Relaxed crystal structures

Ca24NiSc12O36 (Pmmm), no spin, relaxed in r2SCAN:
{"group": "Pmmm", "cell": {"a": 9.351, "b": 9.957, "c": 10.015}, "sites": [["Ca", "2q", 0, 0, 0.337], ["Ca", "2s", 0.5, 0, 0.333], ["Ca", "4u", 0, 0.3316, 0.3378], ["Ca", "4v", 0.5, 0.334, 0.3314], ["Ca", "4x", 0.2475, 0.5, 0.1637], ["Ca", "8A", 0.2525, 0.1632, 0.1694], ["Ni", "1e", 0, 0.5, 0], ["Sc", "1a", 0, 0, 0], ["Sc", "1b", 0.5, 0, 0], ["Sc", "2l", 0.2541, 0.5, 0.5], ["Sc", "2m", 0, 0.2807, 0], ["Sc", "2o", 0.5, 0.3303, 0], ["Sc", "4z", 0.2551, 0.1668, 0.5], ["O", "1g", 0, 0.5, 0.5], ["O", "1h", 0.5, 0.5, 0.5], ["O", "2i", 0.256, 0, 0], ["O", "2n", 0, 0.1664, 0.5], ["O", "2p", 0.5, 0.1674, 0.5], ["O", "2r", 0, 0.5, 0.1833], ["O", "2t", 0.5, 0.5, 0.1502], ["O", "4u", 0, 0.1605, 0.1685], ["O", "4v", 0.5, 0.1656, 0.153], ["O", "4w", 0.2516, 0, 0.3511], ["O", "4y", 0.2617, 0.3226, 0], ["O", "8A", 0.2512, 0.3335, 0.3494]]}
